Relaxed structures: Fm-3m NaH(100) on F-43m GaAs(110)

6 cells of NaH(100) on 3 of GaAs(110), with [011] along [1-1-2]; the film is strained by +2.8% and −3.1% in the plane and +0.1% along its normal. The learned potential PET-MAD placed the film on the substrate, for up to three pairs of terminations. DFT then relaxed up to 6 Å on each side of the interface, with the rest of the substrate held and the rest of the film rigid, and the same atoms of each slab alone.

The interface (36 As, 36 Ga, 48 H and 48 Na atoms), relaxed in r2SCAN+rVV10:
168
Lattice="3.9949 5.6497 0 -7.9899 5.6497 0 0 0 56" pbc="T T F"
As -0.008 1.229 7.131
As -4.003 6.878 7.131
As -0.008 6.878 7.131
Ga -2.005 2.421 7.801
Ga -6 8.071 7.801
Ga -2.005 8.071 7.801
Ga -0.001 0.015 9.285
Ga -3.996 5.665 9.285
Ga -0.001 5.665 9.285
As -5.995 4.246 9.385
As -2 4.246 9.385
As 1.995 4.246 9.385
As -0.001 1.387 11.351
Ga -1.998 2.811 11.382
As -3.996 7.037 11.351
As -0.001 7.037 11.351
Ga -5.993 8.46 11.382
Ga -1.998 8.46 11.382
Ga 0 0 13.364
As -5.992 4.237 13.364
As -1.998 4.237 13.364
As 1.998 4.237 13.364
Ga -3.995 5.65 13.364
Ga 0 5.65 13.364
As 0 1.412 15.362
Ga -1.998 2.825 15.362
Ga 1.998 2.825 15.362
As -3.995 7.062 15.362
As 0 7.062 15.362
Ga -1.998 8.475 15.362
Ga 0 0 17.359
As -5.992 4.237 17.359
As -1.998 4.237 17.359
As 1.998 4.237 17.359
Ga -3.995 5.65 17.359
Ga 0 5.65 17.359
As 0 1.412 19.357
Ga -1.998 2.825 19.357
Ga 1.998 2.825 19.357
As -3.995 7.062 19.357
As 0 7.062 19.357
Ga -1.998 8.475 19.357
Ga 0 0 21.354
As -5.992 4.237 21.354
As -1.998 4.237 21.354
As 1.998 4.237 21.354
Ga -3.995 5.65 21.354
Ga 0 5.65 21.354
As 0 1.412 23.352
Ga -1.998 2.825 23.352
Ga 1.998 2.825 23.352
As -3.995 7.062 23.352
As 0 7.062 23.352
Ga -1.998 8.475 23.352
As -5.998 4.242 25.34
Ga -3.986 5.638 25.323
Ga 0.004 5.636 25.323
Ga -0.009 0.01 25.355
As -1.992 4.22 25.367
As 2 4.228 25.355
As 0.012 7.049 27.296
As -3.998 7.121 27.3
Ga -1.955 8.492 27.338
As 0.011 1.409 27.367
Ga -1.997 2.811 27.386
Ga 1.969 2.871 27.395
Ga -4.008 5.311 28.865
Ga 0.004 5.547 29.195
Ga -4.018 11.161 29.253
As -1.995 4.149 29.463
As 1.995 4.096 29.474
As -1.992 9.723 29.459
H -0.065 6.434 30.536
H -0.04 0.66 30.717
Na -0.961 2.479 31.601
Na -1.62 7.54 31.669
Na -4.299 8.972 31.906
Na -3.802 4.29 32.039
Na -6.156 6.356 31.994
Na 1.044 5.331 32.132
H -3.856 6.704 32.078
H 1.11 2.98 32.449
H 0.91 7.712 32.399
H -2.122 9.716 32.494
H 1.046 5.356 34.547
Na -3.932 6.776 34.522
Na 1.335 2.971 34.623
H -3.572 4.444 34.564
H -6.301 6.306 34.64
H -1.606 7.173 34.587
Na 0.719 7.727 34.587
H -4.351 9.164 34.572
Na -1.982 9.59 34.627
H -0.973 2.525 34.749
Na -1.295 4.855 34.75
Na 3.392 5.862 34.752
Na -0.962 2.532 37.039
H 1.369 3.003 37.039
Na -3.625 4.415 37.039
H -1.294 4.886 37.039
Na 1.036 5.357 37.039
H 3.366 5.828 37.039
Na -6.288 6.298 37.039
H -3.958 6.769 37.039
Na -1.627 7.24 37.039
H 0.703 7.711 37.039
Na -4.291 9.123 37.039
H -1.96 9.594 37.039
H -0.962 2.532 39.42
Na 1.369 3.003 39.42
H -3.625 4.415 39.42
Na -1.294 4.886 39.42
H 1.036 5.357 39.42
Na 3.366 5.828 39.42
H -6.288 6.298 39.42
Na -3.958 6.769 39.42
H -1.627 7.24 39.42
Na 0.703 7.711 39.42
H -4.291 9.123 39.42
Na -1.96 9.594 39.42
Na -0.962 2.532 41.801
H 1.369 3.003 41.801
Na -3.625 4.415 41.801
H -1.294 4.886 41.801
Na 1.036 5.357 41.801
H 3.366 5.828 41.801
Na -6.288 6.298 41.801
H -3.958 6.769 41.801
Na -1.627 7.24 41.801
H 0.703 7.711 41.801
Na -4.291 9.123 41.801
H -1.96 9.594 41.801
H -0.962 2.532 44.182
Na 1.369 3.003 44.182
H -3.625 4.415 44.182
Na -1.294 4.886 44.182
H 1.036 5.357 44.182
Na 3.366 5.828 44.182
H -6.288 6.298 44.182
Na -3.958 6.769 44.182
H -1.627 7.24 44.182
Na 0.703 7.711 44.182
H -4.291 9.123 44.182
Na -1.96 9.594 44.182
Na -0.952 2.538 46.554
H 1.371 3.008 46.55
Na -3.616 4.422 46.554
H -1.292 4.891 46.55
Na 1.045 5.363 46.554
H 3.368 5.833 46.55
Na -6.279 6.305 46.554
H -3.956 6.775 46.55
Na -1.618 7.246 46.554
H 0.705 7.716 46.55
Na -4.282 9.13 46.554
H -1.958 9.599 46.55
H -0.964 2.534 48.943
Na 1.37 3.003 48.923
H -3.627 4.417 48.943
Na -1.293 4.886 48.923
H 1.034 5.359 48.943
Na 3.367 5.828 48.923
H -6.29 6.3 48.943
Na -3.957 6.769 48.923
H -1.629 7.242 48.943
Na 0.704 7.711 48.923
H -4.293 9.125 48.943
Na -1.959 9.594 48.923

The strained slab of Fm-3m NaH(100) alone (48 H and 48 Na atoms), relaxed in r2SCAN+rVV10:
96
Lattice="3.9949 5.6497 0 -7.9899 5.6497 0 0 0 30.24" pbc="T T F"
Na -0.947 2.523 6.812
H 1.383 2.998 6.795
Na -3.607 4.412 6.814
H -1.279 4.879 6.797
Na 1.052 5.35 6.806
H 3.38 5.822 6.794
Na -6.274 6.29 6.81
H -3.942 6.765 6.795
Na -1.611 7.234 6.811
H 0.719 7.707 6.797
Na -4.276 9.114 6.81
H -1.947 9.586 6.795
H -0.951 2.526 9.186
Na 1.376 2.997 9.178
H -3.615 4.411 9.184
Na -1.283 4.875 9.181
H 1.042 5.354 9.182
Na 3.381 5.818 9.183
H -6.276 6.295 9.177
Na -3.951 6.763 9.182
H -1.621 7.239 9.185
Na 0.714 7.706 9.182
H -4.283 9.122 9.187
Na -1.949 9.585 9.181
Na -0.952 2.526 11.542
H 1.379 2.996 11.542
Na -3.615 4.409 11.542
H -1.285 4.88 11.542
Na 1.046 5.351 11.542
H 3.376 5.821 11.542
Na -6.279 6.292 11.542
H -3.948 6.763 11.542
Na -1.618 7.234 11.542
H 0.713 7.704 11.542
Na -4.281 9.117 11.542
H -1.951 9.588 11.542
H -0.952 2.526 13.923
Na 1.379 2.996 13.923
H -3.615 4.409 13.923
Na -1.285 4.88 13.923
H 1.046 5.351 13.923
Na 3.376 5.821 13.923
H -6.279 6.292 13.923
Na -3.948 6.763 13.923
H -1.618 7.234 13.923
Na 0.713 7.704 13.923
H -4.281 9.117 13.923
Na -1.951 9.588 13.923
Na -0.952 2.526 16.304
H 1.379 2.996 16.304
Na -3.615 4.409 16.304
H -1.285 4.88 16.304
Na 1.046 5.351 16.304
H 3.376 5.821 16.304
Na -6.279 6.292 16.304
H -3.948 6.763 16.304
Na -1.618 7.234 16.304
H 0.713 7.704 16.304
Na -4.281 9.117 16.304
H -1.951 9.588 16.304
H -0.952 2.526 18.685
Na 1.379 2.996 18.685
H -3.615 4.409 18.685
Na -1.285 4.88 18.685
H 1.046 5.351 18.685
Na 3.376 5.821 18.685
H -6.279 6.292 18.685
Na -3.948 6.763 18.685
H -1.618 7.234 18.685
Na 0.713 7.704 18.685
H -4.281 9.117 18.685
Na -1.951 9.588 18.685
Na -0.943 2.532 21.058
H 1.381 3.002 21.053
Na -3.606 4.415 21.058
H -1.283 4.885 21.053
Na 1.055 5.357 21.058
H 3.378 5.827 21.053
Na -6.269 6.299 21.058
H -3.946 6.768 21.053
Na -1.609 7.24 21.058
H 0.715 7.71 21.053
Na -4.272 9.123 21.058
H -1.949 9.593 21.053
H -0.954 2.527 23.447
Na 1.379 2.997 23.426
H -3.617 4.411 23.447
Na -1.284 4.88 23.426
H 1.044 5.352 23.447
Na 3.377 5.821 23.426
H -6.281 6.294 23.447
Na -3.947 6.763 23.426
H -1.62 7.236 23.447
Na 0.714 7.705 23.426
H -4.283 9.119 23.447
Na -1.95 9.588 23.426
